Relaxed structures: Fm-3m RbF(100) on F-43m CdSe(100)

5 cells of RbF(100) on 4 of CdSe(100), with [031] along [01-1]; the film is strained by −2.2% and −2.2% in the plane and +1.2% along its normal. The learned potential PET-MAD placed the film on the substrate, for up to three pairs of terminations. DFT then relaxed up to 6 Å on each side of the interface, with the rest of the substrate held and the rest of the film rigid, and the same atoms of each slab alone.

The interface (32 Cd, 35 F, 35 Rb and 32 Se atoms), relaxed in r2SCAN+rVV10:
134
Lattice="0 8.6421 0 -8.6421 0 0 0 0 56" pbc="T T F"
Cd -4.329 4.314 7.057
Cd -0.008 8.635 7.057
Se -2.452 -0.001 7.175
Se -6.773 4.32 7.175
Se -1.885 4.318 7.175
Se -6.206 8.639 7.175
Cd -6.486 2.158 8.731
Cd -2.165 2.159 8.735
Cd -6.486 6.48 8.735
Cd -2.165 6.479 8.731
Se -0.004 2.148 10.282
Se -4.327 2.174 10.282
Se -4.325 6.469 10.282
Se -0.006 6.495 10.282
Cd -4.321 0 11.799
Cd 0 0 11.799
Cd -4.321 4.321 11.799
Cd 0 4.321 11.799
Se -6.482 0 13.326
Se -2.16 0 13.326
Se -6.482 4.321 13.326
Se -2.16 4.321 13.326
Cd -6.482 2.16 14.854
Cd -2.16 2.16 14.854
Cd -6.482 6.482 14.854
Cd -2.16 6.482 14.854
Se -4.321 2.16 16.382
Se 0 2.16 16.382
Se -4.321 6.482 16.382
Se 0 6.482 16.382
Cd -4.321 0 17.91
Cd 0 0 17.91
Cd -4.321 4.321 17.91
Cd 0 4.321 17.91
Se -6.482 0 19.437
Se -2.16 0 19.437
Se -6.482 4.321 19.437
Se -2.16 4.321 19.437
Cd -6.482 2.16 20.965
Cd -2.16 2.16 20.965
Cd -6.482 6.482 20.965
Cd -2.16 6.482 20.965
Se -4.321 2.16 22.493
Se 0 2.16 22.493
Se -4.321 6.482 22.493
Se 0 6.482 22.493
Cd -4.321 0 24.021
Cd 0 0 24.021
Cd -4.321 4.321 24.021
Cd 0 4.321 24.021
Se -6.493 4.377 25.517
Se -6.468 8.583 25.522
Se -2.153 4.363 25.565
Se -2.172 8.593 25.562
Cd -6.471 2.164 26.915
Cd -2.173 2.155 27.027
Cd -6.484 6.475 27.129
Cd -2.173 6.481 27.191
Se -8.605 1.734 28.476
Se -4.36 2.567 28.513
Se -4.363 6.379 28.767
Se -8.612 6.567 28.755
Cd -4.832 0.188 29.148
Cd -8.206 4.11 29.149
F -5.62 0.351 31.288
F -7.584 3.864 31.345
Rb -8.38 1.133 31.794
Rb -4.869 3.02 31.842
Rb -6.606 6.435 31.751
Rb -1.597 4.721 31.9
Rb -3.026 8.072 31.99
F -2.298 2.073 32.142
F -4.103 5.576 32.278
F -0.51 7.214 32.26
F -8.295 1.251 34.724
F -4.95 2.891 34.742
Rb -7.496 3.843 34.699
Rb -5.758 0.312 34.754
Rb -2.295 2.076 34.811
F -1.417 4.663 34.785
F -6.621 6.399 34.77
F -3.194 8.128 34.811
Rb -4.031 5.501 34.886
Rb -0.574 7.281 34.874
F -5.763 0.339 37.615
Rb -8.356 1.203 37.615
F -2.306 2.067 37.615
Rb -4.899 2.931 37.615
F -7.491 3.796 37.615
Rb -1.442 4.66 37.615
F -4.035 5.524 37.615
Rb -6.627 6.388 37.615
F -0.578 7.252 37.615
Rb -3.17 8.117 37.615
Rb -5.763 0.339 40.442
F -8.356 1.203 40.442
Rb -2.306 2.067 40.442
F -4.899 2.931 40.442
Rb -7.491 3.796 40.442
F -1.442 4.66 40.442
Rb -4.035 5.524 40.442
F -6.627 6.388 40.442
Rb -0.578 7.252 40.442
F -3.17 8.117 40.442
F -5.763 0.339 43.268
Rb -8.356 1.203 43.268
F -2.306 2.067 43.268
Rb -4.899 2.931 43.268
F -7.491 3.796 43.268
Rb -1.442 4.66 43.268
F -4.035 5.524 43.268
Rb -6.627 6.388 43.268
F -0.578 7.252 43.268
Rb -3.17 8.117 43.268
Rb -5.755 0.347 46.09
F -8.353 1.21 46.124
Rb -2.299 2.075 46.09
F -4.896 2.938 46.124
Rb -7.484 3.804 46.09
F -1.44 4.667 46.124
Rb -4.027 5.532 46.09
F -6.625 6.395 46.124
Rb -0.57 7.26 46.09
F -3.168 8.124 46.124
F -5.766 0.34 48.868
Rb -8.357 1.205 48.929
F -2.309 2.069 48.868
Rb -4.9 2.933 48.929
F -7.495 3.797 48.868
Rb -1.443 4.662 48.929
F -4.038 5.525 48.868
Rb -6.628 6.39 48.929
F -0.581 7.254 48.868
Rb -3.171 8.118 48.929

The strained slab of Fm-3m RbF(100) alone (35 F and 35 Rb atoms), relaxed in r2SCAN+rVV10:
70
Lattice="0 8.6421 0 -8.6421 0 0 0 0 30.24" pbc="T T F"
Rb -8.361 1.191 6.632
Rb -4.904 2.919 6.632
Rb -1.447 4.648 6.632
Rb -6.632 6.376 6.632
Rb -3.176 8.104 6.632
F -5.77 0.326 6.694
F -2.313 2.055 6.694
F -7.498 3.783 6.694
F -4.042 5.512 6.694
F -0.585 7.24 6.694
F -8.363 1.191 9.443
F -4.906 2.919 9.443
F -1.449 4.647 9.443
F -6.634 6.376 9.443
F -3.178 8.104 9.443
Rb -5.768 0.326 9.474
Rb -2.311 2.054 9.474
Rb -7.496 3.783 9.474
Rb -4.039 5.511 9.474
Rb -0.582 7.24 9.474
F -5.767 0.325 12.294
Rb -8.359 1.189 12.294
F -2.31 2.053 12.294
Rb -4.903 2.917 12.294
F -7.495 3.782 12.294
Rb -1.446 4.646 12.294
F -4.038 5.51 12.294
Rb -6.631 6.374 12.294
F -0.582 7.238 12.294
Rb -3.174 8.103 12.294
Rb -5.767 0.325 15.121
F -8.359 1.189 15.121
Rb -2.31 2.053 15.121
F -4.903 2.917 15.121
Rb -7.495 3.782 15.121
F -1.446 4.646 15.121
Rb -4.038 5.51 15.121
F -6.631 6.374 15.121
Rb -0.582 7.238 15.121
F -3.174 8.103 15.121
F -5.767 0.325 17.947
Rb -8.359 1.189 17.947
F -2.31 2.053 17.947
Rb -4.903 2.917 17.947
F -7.495 3.782 17.947
Rb -1.446 4.646 17.947
F -4.038 5.51 17.947
Rb -6.631 6.374 17.947
F -0.582 7.238 17.947
Rb -3.174 8.103 17.947
Rb -5.759 0.333 20.768
F -8.357 1.196 20.802
Rb -2.303 2.061 20.768
F -4.9 2.925 20.802
Rb -7.488 3.79 20.768
F -1.443 4.653 20.802
Rb -4.031 5.518 20.768
F -6.629 6.381 20.802
Rb -0.574 7.246 20.768
F -3.172 8.11 20.802
F -5.77 0.326 23.546
F -2.313 2.055 23.546
F -7.498 3.783 23.546
F -4.042 5.511 23.546
F -0.585 7.24 23.546
Rb -8.361 1.191 23.608
Rb -4.904 2.919 23.608
Rb -1.447 4.648 23.608
Rb -6.632 6.376 23.608
Rb -3.175 8.104 23.608

The interface (32 Cd, 35 F, 35 Rb and 32 Se atoms), relaxed in r2SCAN+rVV10:
134
Lattice="0 8.6421 0 -8.6421 0 0 0 0 60.48" pbc="T T F"
Se -6.499 4.314 7.809
Se -2.178 8.635 7.809
Cd -2.158 1.644 9.683
Cd -6.486 2.676 9.693
Cd -6.479 5.965 9.683
Cd -2.165 6.997 9.693
Se -4.322 2.162 11.14
Se -0.007 2.163 11.146
Se -4.329 6.485 11.146
Se -0.001 6.483 11.14
Cd -8.619 0.001 12.687
Cd -4.342 0.005 12.689
Cd -4.298 4.322 12.687
Cd -0.021 4.327 12.689
Se -6.482 0 14.208
Se -2.16 0 14.208
Se -6.482 4.321 14.208
Se -2.16 4.321 14.208
Cd -6.482 2.16 15.735
Cd -2.16 2.16 15.735
Cd -6.482 6.482 15.735
Cd -2.16 6.482 15.735
Se -4.321 2.16 17.263
Se 0 2.16 17.263
Se -4.321 6.482 17.263
Se 0 6.482 17.263
Cd -4.321 0 18.791
Cd 0 0 18.791
Cd -4.321 4.321 18.791
Cd 0 4.321 18.791
Se -6.482 0 20.319
Se -2.16 0 20.319
Se -6.482 4.321 20.319
Se -2.16 4.321 20.319
Cd -6.482 2.16 21.846
Cd -2.16 2.16 21.846
Cd -6.482 6.482 21.846
Cd -2.16 6.482 21.846
Se -4.321 2.16 23.374
Se 0 2.16 23.374
Se -4.321 6.482 23.374
Se 0 6.482 23.374
Cd -4.321 0 24.902
Cd 0 0 24.902
Cd -4.321 4.321 24.902
Cd 0 4.321 24.902
Se -6.482 0 26.429
Se -2.16 0 26.429
Se -6.482 4.321 26.429
Se -2.16 4.321 26.429
Cd -6.473 6.464 27.936
Cd -2.178 6.5 27.937
Cd -2.167 2.14 27.967
Cd -6.473 2.183 27.969
Se -0.005 6.428 29.416
Se -0.001 2.124 29.545
Se -4.326 6.525 29.453
Se -4.319 2.199 29.567
Cd -0.545 4.299 30.94
Cd -8.137 8.544 30.911
Cd -4.879 0.021 30.965
Cd -3.779 4.404 30.955
Se -2.132 4.855 32.792
Se -6.525 8.159 32.782
Rb -4.666 6.543 35.638
F -3.794 0.481 35.7
Rb -6.391 1.382 35.731
F -0.345 2.22 35.744
Rb -2.943 3.064 35.727
F -5.535 3.964 35.686
Rb -8.132 4.816 35.66
Rb -1.199 8.27 35.663
F -2.076 5.682 35.784
F -7.262 7.407 35.775
Rb -3.807 0.481 38.5
F -6.394 1.364 38.519
Rb -0.351 2.221 38.517
F -2.95 3.079 38.516
Rb -5.536 3.96 38.496
F -8.127 4.811 38.48
Rb -2.078 5.678 38.526
F -4.672 6.541 38.477
Rb -7.265 7.406 38.522
F -1.215 8.273 38.481
F -3.799 0.489 41.323
Rb -6.392 1.353 41.323
F -0.342 2.218 41.323
Rb -2.935 3.082 41.323
F -5.528 3.946 41.323
Rb -8.12 4.81 41.323
F -2.071 5.675 41.323
Rb -4.663 6.539 41.323
F -7.256 7.403 41.323
Rb -1.206 8.267 41.323
Rb -3.799 0.489 44.149
F -6.392 1.353 44.149
Rb -0.342 2.218 44.149
F -2.935 3.082 44.149
Rb -5.528 3.946 44.149
F -8.12 4.81 44.149
Rb -2.071 5.675 44.149
F -4.663 6.539 44.149
Rb -7.256 7.403 44.149
F -1.206 8.267 44.149
F -3.799 0.489 46.976
Rb -6.392 1.353 46.976
F -0.342 2.218 46.976
Rb -2.935 3.082 46.976
F -5.528 3.946 46.976
Rb -8.12 4.81 46.976
F -2.071 5.675 46.976
Rb -4.663 6.539 46.976
F -7.256 7.403 46.976
Rb -1.206 8.267 46.976
Rb -3.792 0.497 49.797
F -6.389 1.361 49.831
Rb -0.335 2.226 49.797
F -2.933 3.089 49.831
Rb -5.52 3.954 49.797
F -8.118 4.817 49.831
Rb -2.063 5.683 49.797
F -4.661 6.546 49.831
Rb -7.248 7.411 49.797
F -1.204 8.274 49.831
F -3.802 0.491 52.575
Rb -6.393 1.355 52.637
F -0.346 2.219 52.575
Rb -2.936 3.084 52.637
F -5.531 3.948 52.575
Rb -8.121 4.812 52.637
F -2.074 5.676 52.575
Rb -4.665 6.541 52.637
F -7.259 7.404 52.575
Rb -1.208 8.269 52.637
